Relaxed point defects in Sn3GeO5 (P21)

Each is one defect in a periodic cell, named by the atoms that it adds and removes. Nearby atoms may have rearranged, and its site needn't be the most stable one. Unless it was free, the lattice is the bulk crystal's, which may come from another functional.

Sn in place of one Ge atom (Ge7O40Sn25, charge -2), loosely relaxed in r2SCAN:
72
Lattice="0.6618 0 -10.975 0.3309 -10.0368 -5.4875 -10.4516 0 -5.4737" pbc="T T T"
O -7.942 -8.917 -20.467
Sn -9.516 -7.771 -19.204
O -5.478 -9.08 -18.354
O -8.431 -8.853 -17.587
O -2.733 -9.071 -17.513
O -8.775 -3.343 -17.234
Sn -4.44 -9.99 -16.615
Sn -9.747 -9.988 -16.524
Sn -7.228 -7.588 -16.395
Sn -9.717 -5.029 -16.429
Sn -4.391 -5.034 -16.403
Sn -1.811 -7.503 -16.001
O -5.396 -8.419 -15.674
O 0 -8.45 -15.659
O -5.961 -4.033 -15.324
O -2.777 -9.073 -14.854
O -8.138 -9.022 -14.942
O -8.635 -4.247 -14.472
O -3.223 -4.174 -14.473
Sn -6.781 -0.27 -14.309
O -6.796 -6.495 -13.976
Ge -1.605 -4.803 -13.992
Ge -6.976 -4.742 -14.012
O -1.561 -6.547 -13.936
Sn -4.876 -7.532 -13.826
Sn -9.687 -2.538 -13.604
Sn -4.221 -2.509 -13.607
Ge -7.503 -9.763 -13.461
Ge -2.1 -9.804 -13.393
O -7.869 -1.591 -13.182
O -0.435 -9.352 -12.98
O -5.855 -9.267 -12.971
O -6.345 -3.996 -12.511
O -0.916 -4.02 -12.54
O -8.494 -9.082 -12.129
O -3.078 -9.167 -12.022
O -9.192 -3.433 -11.717
O -3.695 -3.364 -11.738
Sn -1.822 -2.532 -11.226
Sn -7.368 -2.446 -11.24
Sn -10.05 -10.009 -10.957
Sn -4.757 -10.004 -10.967
Sn -4.772 -5.013 -11.029
Sn -7.604 -7.437 -10.766
Sn -2.233 -7.531 -10.705
O -5.679 -8.226 -10.264
O -0.392 -8.393 -10.203
O -0.935 -4.171 -9.888
O -6.292 -4.103 -9.856
O -3.167 -9.034 -9.362
O -8.981 -4.237 -8.992
O -3.576 -4.243 -9.007
O -7.199 -6.547 -8.597
Ge -7.335 -4.784 -8.577
O -1.778 -6.564 -8.537
Ge -1.948 -4.802 -8.546
Sn 0.207 -7.551 -8.349
Sn -5.171 -7.451 -8.284
Sn -10.036 -2.533 -8.17
Sn -4.596 -2.54 -8.184
O -8.046 -1.491 -7.965
Ge -2.445 -9.742 -7.89
O -2.646 -1.538 -7.902
O -0.767 -9.271 -7.51
O -6.686 -4.137 -7.056
O -1.343 -4.118 -7.02
O -4.088 -3.395 -6.277
Sn -7.52 -2.524 -5.893
Sn -2.212 -2.553 -5.771
Sn 0.295 -5.092 -5.459
O -1.25 -4.136 -4.349
O -2.951 -1.478 -2.403

Sn in place of one Ge atom (Ge7O40Sn25, charge -1, atomic moments summing to 0.8 μB), loosely relaxed in r2SCAN:
72
Lattice="0.6618 0 -10.975 0.3309 -10.0368 -5.4875 -10.4516 0 -5.4737" pbc="T T T"
O -7.91 -8.956 -20.443
Sn -9.523 -7.788 -19.182
O -5.451 -9.161 -18.391
O -8.416 -8.881 -17.575
O -2.758 -9.054 -17.541
O -8.798 -3.341 -17.211
Sn -4.415 -10.003 -16.586
Sn -9.737 -10.009 -16.501
Sn -7.258 -7.596 -16.354
Sn -9.738 -5.042 -16.429
Sn -4.402 -4.997 -16.43
Sn -1.785 -7.487 -16.022
O 0.022 -8.453 -15.66
O -5.388 -8.405 -15.711
O -5.978 -4.012 -15.333
O -8.12 -9.068 -14.919
O -2.759 -9.06 -14.881
O -8.644 -4.263 -14.478
O -3.24 -4.155 -14.496
Sn -6.812 -0.252 -14.282
O -6.786 -6.492 -13.984
O -1.532 -6.518 -13.967
Ge -1.612 -4.775 -14.015
Ge -6.983 -4.743 -14.014
Sn -4.857 -7.519 -13.855
Sn -9.7 -2.555 -13.612
Sn -4.244 -2.509 -13.607
Ge -7.484 -9.761 -13.418
Ge -2.082 -9.794 -13.42
O -7.834 -1.628 -13.226
O -0.424 -9.352 -12.978
O -5.832 -9.246 -12.961
O -0.919 -3.989 -12.565
O -6.336 -4 -12.516
O -8.498 -9.071 -12.108
O -3.062 -9.131 -12.058
O -3.713 -3.384 -11.756
O -9.176 -3.434 -11.726
Sn -7.361 -2.453 -11.237
Sn -1.842 -2.535 -11.234
Sn -10.094 -10.026 -11.002
Sn -4.668 -10.032 -11.024
Sn -4.791 -5.019 -11.011
Sn -7.601 -7.453 -10.745
Sn -2.194 -7.514 -10.715
O -5.783 -8.43 -10.157
O -0.37 -8.397 -10.197
O -0.943 -4.162 -9.896
O -6.307 -4.081 -9.847
O -3.153 -9.036 -9.399
O -8.986 -4.236 -8.97
O -3.585 -4.24 -9.013
O -7.167 -6.522 -8.565
Ge -1.954 -4.796 -8.551
O -1.777 -6.559 -8.546
Ge -7.333 -4.76 -8.549
Sn 0.2 -7.552 -8.336
Sn -5.157 -7.491 -8.282
Sn -10.043 -2.539 -8.162
Sn -4.588 -2.516 -8.204
Ge -2.464 -9.741 -7.907
O -2.639 -1.525 -7.924
O -8.011 -1.496 -7.846
O -0.786 -9.277 -7.509
O -6.709 -4.06 -7.029
O -1.336 -4.101 -7.035
O -4.093 -3.359 -6.287
Sn -7.595 -2.513 -5.827
Sn -2.206 -2.529 -5.786
Sn 0.291 -5.078 -5.457
O -1.247 -4.095 -4.36
O -2.992 -1.475 -2.414
